Relaxed surfaces of HfNb2TiC4 (I-4m2)

Miller indices refer to the conventional cell with roughly a = 4.5 Å, c = 9.0 Å. A slab's termination, or an adsorbate's site, needn't be the most stable one. Unless it was free, the lattice is the bulk crystal's, which may come from another functional.

A (001) slab (8 C, 2 Hf, 4 Nb and 2 Ti atoms), relaxed in RPBE with the first 8 atoms held:
16
Lattice="4.5131 0 0 0 4.5131 0 0 0 21.8137" pbc="T T F"
C 2.257 0 6.234
Hf 0 0 6.331
C 0 2.257 6.27
Nb 2.257 2.257 6.431
C 0 0 8.546
Nb 2.257 0 8.534
Ti 0 2.257 8.534
C 2.257 2.257 8.523
Hf 2.257 2.257 10.749
Nb 0 0 10.768
C 2.257 0 10.842
C 0 2.257 10.817
Ti 2.257 0 12.92
Nb 0 2.257 12.928
C 0 0 13.068
C 2.257 2.257 13.093

A (001) slab with CO added as an adsorbate (17 C, 4 Hf, 8 Nb, 1 O and 4 Ti atoms), relaxed in RPBE with the first 16 atoms held:
34
Lattice="4.5131 4.5131 0 -4.5131 4.5131 0 0 0 21.8137" pbc="T T F"
C -2.257 4.513 6.234
C 2.257 4.513 6.234
Hf 0 0 6.331
C 0 2.257 6.27
Hf 0 4.513 6.331
C 0 6.77 6.27
Nb -2.257 2.257 6.431
Nb 2.257 2.257 6.431
C 0 0 8.546
C -2.257 2.257 8.523
Ti 0 2.257 8.534
C 2.257 2.257 8.523
Nb -2.257 4.513 8.534
C 0 4.513 8.546
Nb 2.257 4.513 8.534
Ti 0 6.77 8.534
C 0 2.256 10.75
Nb 0 0.04 10.772
Hf -2.252 2.257 10.753
Hf 2.251 2.257 10.754
C -2.257 4.513 10.845
Nb 0 4.474 10.772
C 2.256 4.513 10.845
C 0 6.769 10.806
Ti -2.257 4.516 12.919
Ti 2.255 4.512 12.919
Nb -0.002 6.769 12.911
Nb -0.003 2.255 13.002
C -0.003 4.534 13.067
C -2.244 6.768 13.088
C 2.244 6.768 13.09
C -0.003 9.006 13.068
C -0.005 2.246 15.243
O -0.009 2.237 16.393

A (001) slab with CO added as an adsorbate (17 C, 4 Hf, 8 Nb, 1 O and 4 Ti atoms), relaxed in RPBE with the first 16 atoms held:
34
Lattice="4.5131 4.5131 0 -4.5131 4.5131 0 0 0 21.8137" pbc="T T F"
C 0 0 6.239
C -2.257 2.257 6.212
C 2.257 2.257 6.212
C 0 4.513 6.239
Nb 0 2.257 6.391
Ti -2.257 4.513 6.391
Ti 2.257 4.513 6.391
Nb 0 6.77 6.391
Nb 0 0 8.521
Hf -2.257 2.257 8.521
C 0 2.257 8.546
Hf 2.257 2.257 8.521
C -2.257 4.513 8.495
Nb 0 4.513 8.521
C 2.257 4.513 8.495
C 0 6.77 8.546
Ti 0 2.249 10.726
Nb -2.282 4.513 10.746
Nb 2.281 4.513 10.746
Ti 0 6.777 10.726
C 0 0 10.772
C -2.257 2.257 10.806
C 2.257 2.257 10.806
C 0 4.513 10.781
Nb -2.256 2.256 12.876
Nb 2.257 2.257 12.876
C 0 2.263 13.039
Hf 0 4.513 12.963
C 0 6.763 13.039
Hf 0 0 13.051
C -2.249 4.513 13.065
C 2.249 4.513 13.065
C -4.483 4.496 15.451
O -4.46 4.483 16.596

A (001) slab with CO added as an adsorbate (17 C, 4 Hf, 8 Nb, 1 O and 4 Ti atoms), relaxed in RPBE with the first 16 atoms held:
34
Lattice="4.5131 4.5131 0 -4.5131 4.5131 0 0 0 21.8137" pbc="T T F"
C -2.257 4.513 6.234
C 2.257 4.513 6.234
Hf 0 0 6.331
C 0 2.257 6.27
Hf 0 4.513 6.331
C 0 6.77 6.27
Nb -2.257 2.257 6.431
Nb 2.257 2.257 6.431
C 0 0 8.546
C -2.257 2.257 8.523
Ti 0 2.257 8.534
C 2.257 2.257 8.523
Nb -2.257 4.513 8.534
C 0 4.513 8.546
Nb 2.257 4.513 8.534
Ti 0 6.77 8.534
Hf -2.257 2.259 10.752
C 0 2.256 10.815
Nb -4.488 4.513 10.772
C -2.256 4.513 10.814
Nb -0.025 4.513 10.772
C 2.256 4.513 10.836
Hf -2.257 6.767 10.752
C 0 6.769 10.815
Nb 0 2.256 12.924
Ti 2.257 4.513 12.912
Nb 0.001 6.77 12.924
Ti -2.256 4.513 12.988
C 2.256 2.27 13.09
C 0.016 4.513 13.069
C 4.498 4.513 13.069
C 2.257 6.756 13.09
C -2.248 4.51 15.217
O -2.241 4.507 16.364
